Relaxed surfaces of CsAs4Rh4Pd4Zn2 (P4/mmm)

Miller indices refer to the conventional cell with roughly a = 4.0 Å, c = 16.5 Å. A slab's termination, or an adsorbate's site, needn't be the most stable one. Unless it was free, the lattice is the bulk crystal's, which may come from another functional.

A (001) slab (8 As, 2 Cs, 8 Pd, 8 Rh and 4 Zn atoms), relaxed in r2SCAN+rVV10:
30
Lattice="5.6453 0 0 0 5.6453 0 0 0 33.2415" pbc="T T F"
Cs 0 0 8.447
As 2.823 0 10.474
As 0 2.823 10.474
Rh 1.411 1.411 11.865
Rh 4.234 1.411 11.865
Rh 1.411 4.234 11.865
Rh 4.234 4.234 11.865
As 0 0 13.246
As 2.823 2.823 13.247
Pd 1.412 1.412 14.892
Pd 4.233 1.412 14.892
Pd 1.412 4.233 14.892
Pd 4.233 4.233 14.892
Zn 0 0 16.62
Zn 2.823 0 16.621
Zn 0 2.823 16.621
Zn 2.823 2.823 16.622
Pd 1.411 1.411 18.35
Pd 4.235 1.411 18.35
Pd 1.411 4.235 18.35
Pd 4.235 4.235 18.35
As 0 0 19.995
As 2.823 2.823 19.995
Rh 1.412 1.412 21.376
Rh 4.233 1.412 21.376
Rh 1.412 4.233 21.376
Rh 4.233 4.233 21.376
As 2.823 0 22.768
As 0 2.823 22.768
Cs 2.823 2.823 24.794

A (001) slab with As4CsRh4 beyond the crystal's formula (8 As, 2 Cs, 4 Pd, 8 Rh and 2 Zn atoms), relaxed in r2SCAN+rVV10:
24
Lattice="3.9918 0 0 0 3.9918 0 0 0 43.3578" pbc="T T F"
As 0 0 8.179
Rh 1.996 0 9.542
Rh 0 1.996 9.542
As 1.996 1.996 10.901
Cs 0 0 13.27
As 1.996 1.996 15.537
Rh 1.996 0 16.924
Rh 0 1.996 16.924
As 0 0 18.308
Pd 1.996 0 19.949
Pd 0 1.996 19.949
Zn 0 0 21.679
Zn 1.996 1.996 21.679
Pd 1.996 0 23.409
Pd 0 1.996 23.409
As 0 0 25.05
Rh 1.996 0 26.434
Rh 0 1.996 26.434
As 1.996 1.996 27.821
Cs 0 0 30.088
As 1.996 1.996 32.456
Rh 1.996 0 33.816
Rh 0 1.996 33.816
As 0 0 35.179
